Relaxed structures from a DFT study of interstitial P at the Σ9 (114)[1-10] symmetric tilt grain boundary in bcc W; one P atom per 0.21 nm² of boundary, pulled along its normal at 0 K with the lateral lattice held, 34-site bicrystal 4.5 Å across at its narrowest with boundaries 13 Å apart

They can include metastable forms, forms that only their symmetry keeps from distorting, and reference structures, such as a clean host or a free molecule. Many lattices were held, and may come from another functional. Learned potentials proposed many of the starting structures, and made any amorphous part.

A periodic cell (2 P and 34 W atoms), relaxed in r2SCAN with the lattice held, which leaves a compressive stress of 15.0 GPa along z:
36
Lattice="4.4875 0 0 -2.2437 4.7597 0 0 0 26.1258" pbc="T T T"
W 3.383 2.313 0.105
P 1.652 0.07 0.322
W 0.974 2.006 1.589
W -1.438 4.02 2.335
W 3.136 1.386 2.956
W 0.851 3.544 3.727
W 0.863 0.871 4.445
W -1.388 2.968 5.178
W 3.106 0.341 5.906
W 0.863 2.455 6.618
W -1.383 4.573 7.355
W 3.105 1.933 8.09
W 0.859 4.048 8.807
W 0.86 1.4 9.534
W -1.374 3.536 10.271
W 3.076 0.892 10.962
W 0.933 2.998 11.691
W 0.734 0.383 12.523
W -1.146 2.447 13.168
P 0.587 4.691 13.384
W 1.263 2.755 14.652
W 3.675 0.741 15.398
W -0.9 3.374 16.019
W 1.386 1.217 16.79
W 1.374 3.89 17.509
W 3.625 1.793 18.242
W -0.869 4.42 18.969
W 1.374 2.306 19.681
W 3.62 0.187 20.418
W -0.868 2.828 21.153
W 1.378 0.713 21.87
W 1.377 3.361 22.597
W 3.611 1.225 23.335
W -0.838 3.868 24.025
W 1.304 1.762 24.754
W 1.505 4.377 25.586

A periodic cell (2 P and 34 W atoms), relaxed in r2SCAN with the lattice held, which leaves a compressive stress of 1.1 GPa along z:
36
Lattice="4.4875 0 0 -2.2437 4.7597 0 0 0 26.9096" pbc="T T T"
W 3.38 2.275 0.11
P 1.561 0.041 0.295
W 1.008 1.999 1.659
W -1.392 4.059 2.428
W 3.175 1.435 3.089
W 0.896 3.575 3.852
W 0.907 0.904 4.605
W -1.344 3.006 5.35
W 3.148 0.375 6.095
W 0.904 2.492 6.82
W -1.341 4.61 7.581
W 3.147 1.97 8.33
W 0.901 4.088 9.067
W 0.903 1.445 9.804
W -1.334 3.573 10.568
W 3.124 0.934 11.275
W 0.958 3.031 12.028
W 0.805 0.422 12.827
W -1.143 2.478 13.564
P 0.677 4.712 13.75
W 1.229 2.754 15.114
W 3.63 0.694 15.882
W -0.938 3.318 16.543
W 1.342 1.178 17.307
W 1.33 3.849 18.059
W 3.582 1.747 18.805
W -0.911 4.378 19.55
W 1.334 2.261 20.275
W 3.578 0.143 21.036
W -0.909 2.783 21.785
W 1.336 0.664 22.522
W 1.335 3.308 23.259
W 3.571 1.18 24.023
W -0.886 3.819 24.73
W 1.28 1.722 25.483
W 1.433 4.331 26.282

A periodic cell (2 P and 34 W atoms), relaxed in r2SCAN with the lattice held, which leaves a tensile stress of 10.3 GPa along z:
36
Lattice="4.4875 0 0 -2.2437 4.7597 0 0 0 27.6933" pbc="T T T"
W 3.373 2.237 0.108
P 1.454 0.02 0.275
W 1.045 1.999 1.734
W -1.326 4.111 2.529
W 3.224 1.482 3.212
W 0.955 3.611 3.984
W 0.966 0.944 4.766
W -1.286 3.051 5.521
W 3.205 0.42 6.283
W 0.961 2.539 7.024
W -1.283 4.656 7.807
W 3.203 2.017 8.568
W 0.959 4.137 9.322
W 0.96 1.497 10.07
W -1.278 3.621 10.86
W 3.186 0.985 11.581
W 1 3.076 12.361
W 0.892 0.471 13.123
W -1.132 2.527 13.954
P 0.787 4.745 14.121
W 1.195 2.766 15.581
W 3.567 0.654 16.376
W -0.984 3.283 17.058
W 1.285 1.153 17.83
W 1.275 3.821 18.613
W 3.526 1.713 19.368
W -0.964 4.345 20.129
W 1.28 2.226 20.871
W 3.523 0.109 21.654
W -0.963 2.748 22.415
W 1.282 0.627 23.169
W 1.28 3.267 23.917
W 3.519 1.144 24.707
W -0.946 3.779 25.428
W 1.241 1.688 26.208
W 1.349 4.293 26.97

A periodic cell (2 P and 34 W atoms), relaxed in r2SCAN with the lattice held, which leaves a tensile stress of 18.7 GPa along z:
36
Lattice="4.4875 0 0 -2.2437 4.7597 0 0 0 28.4771" pbc="T T T"
W 3.368 2.241 0.098
P -1.115 4.74 0.243
W 1.124 1.958 1.82
W -1.122 4.152 2.657
W 3.365 1.5 3.324
W 1.121 3.623 4.123
W 1.121 0.955 4.936
W -1.122 3.069 5.698
W 3.365 0.44 6.472
W 1.121 2.562 7.229
W -1.123 4.678 8.037
W 3.364 2.041 8.803
W 1.12 4.16 9.575
W 1.12 1.526 10.327
W -1.124 3.643 11.147
W 3.364 1.016 11.863
W 1.12 3.098 12.708
W 1.119 0.492 13.392
W -1.124 2.526 14.336
P 3.363 0.027 14.482
W 1.12 2.809 16.059
W 3.364 0.615 16.896
W -1.122 3.267 17.562
W 1.122 1.144 18.361
W 1.122 3.811 19.174
W 3.366 1.697 19.936
W -1.121 4.327 20.711
W 1.123 2.205 21.468
W 3.367 0.089 22.275
W -1.12 2.725 23.042
W 1.124 0.607 23.813
W 1.125 3.241 24.565
W 3.368 1.124 25.385
W -1.118 3.751 26.101
W 1.125 1.669 26.946
W 1.128 4.275 27.63

A periodic cell (2 P and 34 W atoms), relaxed in r2SCAN with the lattice held, which leaves a tensile stress of 26.1 GPa along z:
36
Lattice="4.4875 0 0 -2.2437 4.7597 0 0 0 29.2609" pbc="T T T"
W 3.372 2.227 0.071
P -1.119 4.732 0.257
W 1.131 1.916 1.918
W -1.113 4.146 2.761
W 3.374 1.485 3.456
W 1.13 3.616 4.264
W 1.131 0.948 5.099
W -1.113 3.068 5.87
W 3.374 0.438 6.663
W 1.13 2.564 7.436
W -1.114 4.679 8.26
W 3.373 2.045 9.036
W 1.129 4.163 9.826
W 1.128 1.532 10.588
W -1.115 3.645 11.429
W 3.372 1.02 12.15
W 1.128 3.101 13.041
W 1.127 0.492 13.688
W -1.121 2.533 14.701
P 3.373 0.029 14.888
W 1.121 2.845 16.549
W 3.365 0.615 17.392
W -1.122 3.276 18.087
W 1.122 1.145 18.895
W 1.122 3.813 19.73
W 3.366 1.693 20.501
W -1.122 4.322 21.294
W 1.123 2.197 22.067
W 3.367 0.081 22.891
W -1.12 2.715 23.667
W 1.124 0.597 24.457
W 1.125 3.228 25.219
W 3.368 1.115 26.06
W -1.119 3.74 26.782
W 1.125 1.659 27.672
W 1.127 4.268 28.319

A periodic cell (2 P and 34 W atoms), relaxed in r2SCAN with the lattice held, which leaves a tensile stress of 28.7 GPa along z:
36
Lattice="4.4875 0 0 -2.2437 4.7597 0 0 0 29.6528" pbc="T T T"
W 3.371 2.221 0.02
P -1.115 4.738 0.273
W 1.131 1.893 1.99
W -1.115 4.138 2.828
W 3.373 1.471 3.535
W 1.129 3.607 4.346
W 1.129 0.938 5.191
W -1.115 3.061 5.965
W 3.373 0.432 6.763
W 1.128 2.558 7.545
W -1.116 4.675 8.373
W 3.371 2.041 9.155
W 1.127 4.159 9.952
W 1.127 1.529 10.719
W -1.117 3.643 11.566
W 3.37 1.017 12.292
W 1.127 3.097 13.204
W 1.124 0.483 13.836
W -1.118 2.539 14.848
P 3.368 0.023 15.099
W 1.123 2.867 16.815
W 3.369 0.622 17.653
W -1.119 3.289 18.361
W 1.125 1.153 19.171
W 1.124 3.822 20.017
W 3.369 1.699 20.791
W -1.119 4.329 21.589
W 1.125 2.202 22.37
W 3.369 0.086 23.199
W -1.118 2.719 23.981
W 1.126 0.601 24.777
W 1.127 3.231 25.545
W 3.371 1.118 26.391
W -1.117 3.743 27.118
W 1.127 1.664 28.03
W 1.129 4.278 28.662

A periodic cell (2 P and 34 W atoms), relaxed in r2SCAN with the lattice held, which leaves a tensile stress of 28.9 GPa along z:
36
Lattice="4.4875 0 0 -2.2437 4.7597 0 0 0 29.8487" pbc="T T T"
P -1.113 4.755 0.285
W 1.132 1.871 2.062
W -1.114 4.119 2.87
W 3.374 1.448 3.592
W 1.13 3.586 4.395
W 1.131 0.916 5.246
W -1.114 3.04 6.016
W 3.374 0.41 6.814
W 1.129 2.537 7.599
W -1.114 4.654 8.425
W 3.373 2.019 9.209
W 1.129 4.136 10.007
W 1.128 1.507 10.775
W -1.116 3.625 11.617
W 3.371 0.996 12.354
W 1.128 3.075 13.268
W 1.127 0.451 13.894
W -1.115 2.522 14.853
P 1.127 4.759 15.21
W 1.123 2.884 16.987
W 3.37 0.636 17.796
W -1.118 3.307 18.518
W 1.126 1.169 19.321
W 1.125 3.839 20.172
W 3.37 1.715 20.942
W -1.118 4.345 21.74
W 1.127 2.218 22.525
W 3.371 0.101 23.351
W -1.116 2.735 24.135
W 1.128 0.618 24.933
W 1.128 3.247 25.701
W 3.372 1.129 26.543
W -1.115 3.758 27.279
W 1.128 1.679 28.195
W 1.131 4.303 28.82
W 3.371 2.233 29.78

A periodic cell (2 P and 34 W atoms), relaxed in PBEsol with the lattice held, which leaves a compressive stress of 14.9 GPa along z:
36
Lattice="4.4637 0 0 -2.2319 4.7345 0 0 0 25.9875" pbc="T T T"
W 3.373 2.287 0.093
P 1.69 0.069 0.333
W 0.967 2.011 1.568
W -1.452 3.993 2.307
W 3.106 1.368 2.924
W 0.825 3.522 3.704
W 0.84 0.867 4.408
W 3.063 2.95 5.137
W 3.069 0.336 5.863
W 0.839 2.44 6.576
W -1.396 4.549 7.305
W 3.07 1.921 8.037
W 0.835 4.025 8.749
W 0.834 1.39 9.477
W -1.381 3.518 10.207
W 3.035 0.889 10.895
W 0.923 2.987 11.619
W 0.691 0.389 12.461
W -1.141 2.442 13.087
P 0.542 4.658 13.326
W 1.264 2.715 14.562
W 3.683 0.733 15.301
W -0.875 3.358 15.918
W 1.406 1.205 16.697
W 1.391 3.86 17.402
W -0.832 1.777 18.131
W -0.838 4.391 18.857
W 1.393 2.287 19.57
W 3.627 0.179 20.299
W -0.838 2.806 21.031
W 1.396 0.703 21.744
W 1.398 3.338 22.471
W 3.613 1.21 23.201
W -0.804 3.84 23.889
W 1.309 1.741 24.613
W 1.542 4.34 25.455

A periodic cell (2 P and 34 W atoms), relaxed in PBEsol with the lattice held, which leaves a compressive stress of 0.9 GPa along z:
36
Lattice="4.4637 0 0 -2.2319 4.7345 0 0 0 26.7671" pbc="T T T"
W 3.368 2.259 0.099
P 1.595 0.051 0.306
W 0.993 2.016 1.639
W -1.418 4.042 2.398
W 3.134 1.429 3.058
W 0.858 3.563 3.828
W 0.873 0.909 4.566
W -1.369 2.997 5.309
W 3.099 0.379 6.053
W 0.868 2.485 6.777
W -1.365 4.592 7.53
W 3.099 1.965 8.277
W 0.865 4.071 9.01
W 0.865 1.44 9.746
W -1.355 3.56 10.502
W 3.073 0.936 11.207
W 0.932 3.023 11.955
W 0.753 0.429 12.768
W -1.152 2.471 13.483
P 0.621 4.679 13.69
W 1.223 2.713 15.022
W 3.634 0.687 15.782
W -0.918 3.301 16.442
W 1.358 1.166 17.212
W 1.343 3.821 17.949
W 3.584 1.733 18.692
W -0.884 4.351 19.436
W 1.348 2.245 20.161
W 3.581 0.137 20.914
W -0.883 2.764 21.661
W 1.351 0.658 22.393
W 1.351 3.29 23.129
W 3.571 1.17 23.885
W -0.857 3.793 24.59
W 1.284 1.707 25.339
W 1.463 4.3 26.152

A periodic cell (2 P and 34 W atoms), relaxed in PBEsol with the lattice held, which leaves a tensile stress of 10.6 GPa along z:
36
Lattice="4.4637 0 0 -2.2319 4.7345 0 0 0 27.5467" pbc="T T T"
W 3.362 2.217 0.101
P 1.5 0.027 0.291
W 1.023 2.012 1.715
W -1.366 4.083 2.497
W 3.172 1.469 3.186
W 0.906 3.593 3.96
W 0.919 0.941 4.728
W -1.322 3.035 5.482
W 3.145 0.415 6.243
W 0.912 2.523 6.983
W -1.32 4.63 7.757
W 3.143 2.003 8.517
W 0.911 4.111 9.268
W 0.911 1.483 10.015
W -1.313 3.598 10.795
W 3.124 0.978 11.515
W 0.961 3.056 12.289
W 0.829 0.466 13.073
W -1.147 2.505 13.874
P 0.716 4.695 14.064
W 1.192 2.71 15.488
W 3.582 0.639 16.271
W -0.957 3.253 16.96
W 1.31 1.13 17.734
W 1.296 3.781 18.501
W 3.538 1.688 19.255
W -0.929 4.307 20.017
W 1.304 2.199 20.757
W 3.535 0.093 21.531
W -0.928 2.72 22.291
W 1.305 0.612 23.042
W 1.305 3.24 23.789
W 3.528 1.125 24.569
W -0.908 3.745 25.289
W 1.254 1.666 26.063
W 1.387 4.257 26.847

A periodic cell (2 P and 34 W atoms), relaxed in PBEsol with the lattice held, which leaves a tensile stress of 18.8 GPa along z:
36
Lattice="4.4637 0 0 -2.2319 4.7345 0 0 0 28.3264" pbc="T T T"
W 3.341 2.215 0.09
P -1.117 4.717 0.249
W 1.109 1.969 1.798
W -1.125 4.121 2.633
W 3.338 1.49 3.296
W 1.106 3.601 4.098
W 1.106 0.95 4.898
W -1.126 3.049 5.657
W 3.338 0.433 6.432
W 1.105 2.543 7.186
W -1.127 4.648 7.984
W 3.336 2.024 8.751
W 1.104 4.131 9.517
W 1.104 1.509 10.27
W -1.129 3.618 11.077
W 3.334 1.007 11.796
W 1.103 3.074 12.63
W 1.101 0.481 13.332
W -1.128 2.502 14.252
P 1.099 4.732 14.412
W 1.105 2.745 15.961
W 3.339 0.594 16.796
W -1.125 3.224 17.459
W 1.107 1.114 18.261
W 1.107 3.765 19.061
W 3.339 1.666 19.82
W -1.124 4.282 20.595
W 1.108 2.172 21.349
W 3.34 0.067 22.147
W -1.123 2.691 22.914
W 1.11 0.584 23.681
W 1.11 3.207 24.432
W 3.342 1.097 25.24
W -1.121 3.709 25.958
W 1.11 1.642 26.794
W 1.113 4.235 27.494

A periodic cell (2 P and 34 W atoms), relaxed in PBEsol with the lattice held, which leaves a tensile stress of 26.2 GPa along z:
36
Lattice="4.4637 0 0 -2.2319 4.7345 0 0 0 29.106" pbc="T T T"
W 3.344 2.206 0.065
P -1.124 4.715 0.262
W 1.113 1.938 1.891
W -1.119 4.127 2.73
W 3.344 1.488 3.426
W 1.112 3.604 4.234
W 1.112 0.952 5.056
W -1.12 3.057 5.826
W 3.344 0.441 6.618
W 1.111 2.554 7.388
W -1.121 4.659 8.203
W 3.342 2.038 8.98
W 1.109 4.144 9.764
W 1.109 1.524 10.527
W -1.123 3.629 11.356
W 3.34 1.021 12.079
W 1.109 3.087 12.961
W 1.106 0.487 13.624
W -1.125 2.51 14.619
P 3.338 0.003 14.815
W 1.105 2.78 16.445
W 3.338 0.591 17.283
W -1.126 3.23 17.979
W 1.106 1.114 18.787
W 1.106 3.765 19.609
W 3.338 1.66 20.379
W -1.126 4.276 21.172
W 1.107 2.163 21.942
W 3.339 0.058 22.756
W -1.124 2.68 23.533
W 1.108 0.574 24.318
W 1.108 3.193 25.081
W 3.34 1.089 25.909
W -1.124 3.697 26.633
W 1.109 1.63 27.514
W 1.109 4.23 28.177

A periodic cell (2 P and 34 W atoms), relaxed in PBEsol with the lattice held, which leaves a tensile stress of 29.1 GPa along z:
36
Lattice="4.4637 0 0 -2.2319 4.7345 0 0 0 29.4958" pbc="T T T"
W 3.345 2.21 0.032
P -1.122 4.725 0.279
W 1.114 1.921 1.96
W -1.118 4.124 2.793
W 3.345 1.481 3.505
W 1.113 3.601 4.314
W 1.113 0.948 5.147
W -1.119 3.056 5.92
W 3.345 0.44 6.719
W 1.113 2.554 7.498
W -1.119 4.66 8.318
W 3.344 2.039 9.1
W 1.112 4.145 9.892
W 1.111 1.527 10.661
W -1.121 3.63 11.497
W 3.343 1.022 12.222
W 1.111 3.088 13.128
W 1.109 0.483 13.775
W -1.124 2.514 14.78
P 1.11 4.734 15.026
W 1.107 2.803 16.707
W 3.339 0.6 17.54
W -1.124 3.243 18.252
W 1.108 1.123 19.062
W 1.108 3.776 19.894
W 3.34 1.668 20.667
W -1.124 4.284 21.467
W 1.109 2.17 22.245
W 3.34 0.064 23.066
W -1.123 2.685 23.848
W 1.11 0.579 24.639
W 1.11 3.198 25.409
W 3.342 1.094 26.245
W -1.122 3.703 26.97
W 1.11 1.637 27.876
W 1.111 4.241 28.522

A periodic cell (2 P and 34 W atoms), relaxed in PBEsol with the lattice held, which leaves a tensile stress of 30.0 GPa along z:
36
Lattice="4.4637 0 0 -2.2319 4.7345 0 0 0 29.6907" pbc="T T T"
P 1.109 0.004 0.288
W 1.115 1.913 2.008
W -1.117 4.122 2.828
W 3.347 1.476 3.552
W 1.114 3.598 4.358
W 1.114 0.945 5.196
W -1.118 3.054 5.969
W 3.346 0.438 6.77
W 1.113 2.552 7.553
W -1.118 4.658 8.374
W 3.345 2.038 9.159
W 1.112 4.143 9.953
W 1.112 1.526 10.724
W -1.121 3.63 11.562
W 3.343 1.02 12.29
W 1.111 3.086 13.205
W 1.11 0.477 13.846
W -1.124 2.516 14.837
P 1.111 4.73 15.133
W 1.108 2.819 16.849
W 3.34 0.61 17.671
W -1.124 3.256 18.393
W 1.109 1.134 19.201
W 1.108 3.788 20.038
W 3.341 1.679 20.812
W -1.123 4.295 21.613
W 1.11 2.18 22.395
W 3.341 0.074 23.217
W -1.122 2.695 24.001
W 1.11 0.59 24.796
W 1.111 3.207 25.567
W 3.343 1.102 26.404
W -1.121 3.713 27.133
W 1.112 1.647 28.048
W 1.112 4.257 28.688
W 3.348 2.217 29.675

A periodic cell (2 P and 34 W atoms), relaxed in RPBE with the lattice held, which leaves a compressive stress of 13.7 GPa along z:
36
Lattice="4.5238 0 0 -2.2619 4.7982 0 0 0 26.3371" pbc="T T T"
W 3.412 2.319 0.045
W 1.531 4.397 0.688
W 1.313 1.764 1.533
W -0.837 3.887 2.269
W 3.643 1.222 2.964
W 1.395 3.377 3.706
W 1.394 0.708 4.441
W -0.87 2.84 5.164
W 3.655 0.178 5.904
W 1.391 2.315 6.645
W -0.87 4.446 7.365
W 3.66 1.798 8.099
W 1.389 3.911 8.838
W 1.403 1.218 9.559
W -0.905 3.395 10.34
W 3.711 0.738 10.967
W 1.272 2.761 11.717
P 0.58 4.722 12.99
W -1.152 2.466 13.213
W 0.729 0.388 13.857
W 0.946 3.022 14.701
W 3.096 0.899 15.438
W -1.384 3.563 16.133
W 0.865 1.408 16.875
W 0.865 4.078 17.61
W 3.129 1.946 18.332
W -1.396 4.607 19.073
W 0.869 2.471 19.814
W 3.13 0.339 20.533
W -1.401 2.987 21.268
W 0.87 0.874 22.007
W 0.856 3.567 22.727
W 3.164 1.39 23.509
W -1.451 4.047 24.136
W 0.987 2.025 24.886
P 1.68 0.063 26.159

A periodic cell (2 P and 34 W atoms), relaxed in RPBE with the lattice held, which leaves a compressive stress of 0.9 GPa along z:
36
Lattice="4.5238 0 0 -2.2619 4.7982 0 0 0 27.1272" pbc="T T T"
W 3.409 2.295 0.044
W 1.458 4.362 0.779
W 1.291 1.732 1.591
W -0.885 3.844 2.354
W 3.605 1.185 3.065
W 1.353 3.332 3.834
W 1.353 0.666 4.578
W -0.91 2.8 5.321
W 3.614 0.139 6.076
W 1.351 2.274 6.841
W -0.911 4.408 7.573
W 3.617 1.755 8.327
W 1.346 3.873 9.078
W 1.359 1.181 9.832
W -0.942 3.34 10.607
W 3.667 0.691 11.275
W 1.238 2.758 12.046
P 0.667 4.74 13.415
W -1.155 2.489 13.608
W 0.797 0.421 14.343
W 0.963 3.052 15.154
W 3.14 0.94 15.918
W -1.351 3.599 16.629
W 0.902 1.452 17.398
W 0.901 4.117 18.142
W 3.165 1.983 18.885
W -1.359 4.644 19.64
W 0.903 2.509 20.405
W 3.166 0.375 21.137
W -1.363 3.028 21.891
W 0.908 0.91 22.642
W 0.895 3.602 23.396
W 3.196 1.443 24.171
W -1.412 4.092 24.839
W 1.016 2.025 25.61
P 1.588 0.043 26.978

A periodic cell (2 P and 34 W atoms), relaxed in RPBE with the lattice held, which leaves a tensile stress of 9.5 GPa along z:
36
Lattice="4.5238 0 0 -2.2619 4.7982 0 0 0 27.9173" pbc="T T T"
W 3.406 2.256 0.047
W 1.379 4.32 0.875
W 1.26 1.692 1.649
W -0.939 3.795 2.442
W 3.561 1.141 3.166
W 1.306 3.282 3.961
W 1.307 0.62 4.716
W -0.956 2.756 5.477
W 3.567 0.095 6.244
W 1.305 2.229 7.032
W -0.957 4.365 7.78
W 3.57 1.711 8.551
W 1.299 3.834 9.311
W 1.311 1.145 10.096
W -0.98 3.292 10.878
W 3.612 0.641 11.57
W 1.21 2.758 12.366
P 0.775 4.759 13.83
W -1.144 2.521 14.005
W 0.883 0.457 14.833
W 1.002 3.085 15.608
W 3.201 0.981 16.4
W -1.298 3.636 17.124
W 0.957 1.495 17.92
W 0.956 4.157 18.674
W 3.219 2.021 19.435
W -1.304 4.682 20.203
W 0.958 2.548 20.99
W 3.22 0.412 21.738
W -1.307 3.066 22.509
W 0.964 0.943 23.27
W 0.952 3.632 24.055
W 3.243 1.484 24.837
W -1.349 4.136 25.529
W 1.052 2.019 26.325
P 1.487 0.017 27.789

A periodic cell (2 P and 34 W atoms), relaxed in RPBE with the lattice held, which leaves a tensile stress of 17.0 GPa along z:
36
Lattice="4.5238 0 0 -2.2619 4.7982 0 0 0 28.7075" pbc="T T T"
W 3.394 2.265 0.058
W 1.136 4.304 1.007
W 1.133 1.674 1.696
W -1.128 3.765 2.557
W 3.395 1.119 3.276
W 1.133 3.254 4.101
W 1.133 0.598 4.859
W -1.129 2.732 5.638
W 3.394 0.075 6.411
W 1.132 2.207 7.223
W -1.131 4.346 7.985
W 3.393 1.694 8.77
W 1.131 3.823 9.536
W 1.132 1.133 10.353
W -1.131 3.272 11.161
W 3.393 0.598 11.835
W 1.128 2.798 12.675
P 3.383 0 14.26
W -1.134 2.514 14.411
W 1.123 0.475 15.36
W 1.127 3.105 16.048
W 3.387 1.014 16.91
W -1.136 3.66 17.629
W 1.126 1.525 18.454
W 1.126 4.181 19.212
W 3.388 2.047 19.991
W -1.135 4.705 20.765
W 1.127 2.572 21.576
W 3.39 0.433 22.339
W -1.134 3.085 23.124
W 1.128 0.956 23.89
W 1.128 3.646 24.707
W 3.391 1.507 25.514
W -1.133 4.181 26.189
W 1.131 1.982 27.029
P -1.125 4.779 28.615

A periodic cell (2 P and 34 W atoms), relaxed in RPBE with the lattice held, which leaves a tensile stress of 23.6 GPa along z:
36
Lattice="4.5238 0 0 -2.2619 4.7982 0 0 0 29.4976" pbc="T T T"
W 3.391 2.265 0.089
W 1.13 4.306 1.105
W 1.127 1.671 1.751
W -1.134 3.759 2.665
W 3.389 1.117 3.388
W 1.127 3.246 4.234
W 1.127 0.593 5.003
W -1.135 2.726 5.8
W 3.388 0.07 6.583
W 1.126 2.202 7.411
W -1.136 4.344 8.19
W 3.388 1.692 8.993
W 1.126 3.826 9.766
W 1.126 1.134 10.607
W -1.137 3.281 11.422
W 3.387 0.597 12.127
W 1.124 2.834 12.969
P 3.388 0.004 14.639
W -1.136 2.52 14.838
W 1.125 0.479 15.855
W 1.127 3.115 16.5
W 3.389 1.026 17.415
W -1.134 3.669 18.137
W 1.128 1.539 18.984
W 1.128 4.193 19.752
W 3.39 2.06 20.549
W -1.133 4.716 21.332
W 1.129 2.584 22.161
W 3.391 0.442 22.939
W -1.133 3.094 23.742
W 1.129 0.96 24.516
W 1.129 3.652 25.356
W 3.391 1.505 26.171
W -1.132 4.19 26.876
W 1.131 1.952 27.719
P -1.133 4.782 29.388

A periodic cell (2 P and 34 W atoms), relaxed in RPBE with the lattice held, which leaves a tensile stress of 25.9 GPa along z:
36
Lattice="4.5238 0 0 -2.2619 4.7982 0 0 0 29.8926" pbc="T T T"
W 3.395 2.264 0.16
W 1.132 4.319 1.165
W 1.131 1.676 1.795
W -1.131 3.764 2.733
W 3.393 1.119 3.46
W 1.131 3.249 4.311
W 1.131 0.597 5.085
W -1.131 2.729 5.889
W 3.392 0.073 6.677
W 1.13 2.206 7.509
W -1.132 4.349 8.297
W 3.392 1.696 9.105
W 1.13 3.833 9.88
W 1.13 1.141 10.732
W -1.132 3.291 11.547
W 3.392 0.601 12.268
W 1.129 2.854 13.1
P 1.129 4.792 14.828
W -1.132 2.523 15.104
W 1.129 0.468 16.11
W 1.131 3.11 16.741
W 3.392 1.022 17.677
W -1.131 3.667 18.404
W 1.131 1.537 19.255
W 1.131 4.188 20.029
W 3.393 2.056 20.834
W -1.13 4.712 21.621
W 1.132 2.579 22.454
W 3.394 0.436 23.241
W -1.13 3.088 24.05
W 1.132 0.951 24.825
W 1.132 3.643 25.677
W 3.394 1.493 26.491
W -1.13 4.182 27.214
W 1.132 1.931 28.044
P -1.132 4.792 29.774
